Relaxed surfaces of Hf4ZrN5 (I4/m)

Miller indices refer to the conventional cell with roughly a = 7.2 Å, c = 4.6 Å. A slab's termination, or an adsorbate's site, needn't be the most stable one. Unless it was free, the lattice is the bulk crystal's, which may come from another functional.

A (310) slab (32 Hf, 40 N and 8 Zr atoms), relaxed in RPBE with the first 40 atoms held:
80
Lattice="9.1556 0 0 2.2889 11.4662 0 0 0 21.9603" pbc="T T F"
N 0 0.001 6.2
N 4.578 0.001 6.2
N 4.578 4.586 6.234
N 9.156 4.586 6.234
N 2.289 6.92 6.249
N 6.867 6.92 6.249
N 2.289 2.259 6.256
N 6.867 2.259 6.256
N 4.578 9.175 6.275
N 9.156 9.175 6.275
Hf 2.289 0.01 6.418
Hf 6.867 0.01 6.418
Hf 4.578 2.288 6.409
Hf 9.156 2.288 6.409
Zr 2.289 4.589 6.403
Zr 6.867 4.589 6.403
Hf 4.578 6.867 6.385
Hf 9.156 6.867 6.385
Hf 2.289 9.185 6.425
Hf 6.867 9.185 6.425
N 4.578 2.342 8.546
N 9.156 2.342 8.546
N 4.578 6.896 8.478
N 9.156 6.896 8.478
N 2.289 9.135 8.535
N 6.867 9.135 8.535
N 4.578 11.462 8.537
N 9.156 11.462 8.537
Zr 4.578 0.007 8.616
Zr 9.156 0.007 8.616
Hf 2.289 2.29 8.626
Hf 6.867 2.29 8.626
N 2.289 4.566 8.588
Hf 4.578 4.603 8.601
N 6.867 4.566 8.588
Hf 9.156 4.603 8.601
Hf 2.289 6.859 8.633
Hf 6.867 6.859 8.633
Hf 4.578 9.175 8.655
Hf 9.156 9.175 8.655
Hf 2.288 0.023 10.827
Hf 6.867 0.024 10.827
Hf 2.289 4.588 10.835
Hf 6.866 4.588 10.834
Zr 4.577 6.868 10.845
Zr 9.156 6.868 10.844
Hf 2.29 9.17 10.806
Hf 6.867 9.169 10.806
N 2.289 2.313 10.87
Hf 4.577 2.28 10.855
N 6.867 2.312 10.87
Hf 9.155 2.28 10.855
N 4.578 4.535 10.907
N 9.156 4.535 10.907
N 2.288 6.885 10.916
N 6.867 6.886 10.916
N 4.578 9.213 10.92
N 9.156 9.213 10.92
N 2.288 11.45 10.975
N 6.867 11.45 10.973
Hf 4.578 4.59 13.047
Hf 9.156 4.59 13.048
Hf 2.288 6.866 13.039
Hf 6.866 6.866 13.038
Hf 4.577 9.159 13.032
Hf 9.155 9.159 13.032
Hf 4.577 0.015 13.071
Hf 9.155 0.015 13.073
Zr 2.29 2.296 13.055
Zr 6.867 2.297 13.054
N 4.578 2.291 13.227
N 9.156 2.291 13.227
N 2.289 4.622 13.205
N 6.866 4.622 13.205
N 2.289 9.172 13.184
N 6.867 9.171 13.184
N 4.579 11.426 13.206
N 9.156 11.427 13.206
N 4.578 6.881 13.26
N 9.156 6.881 13.26
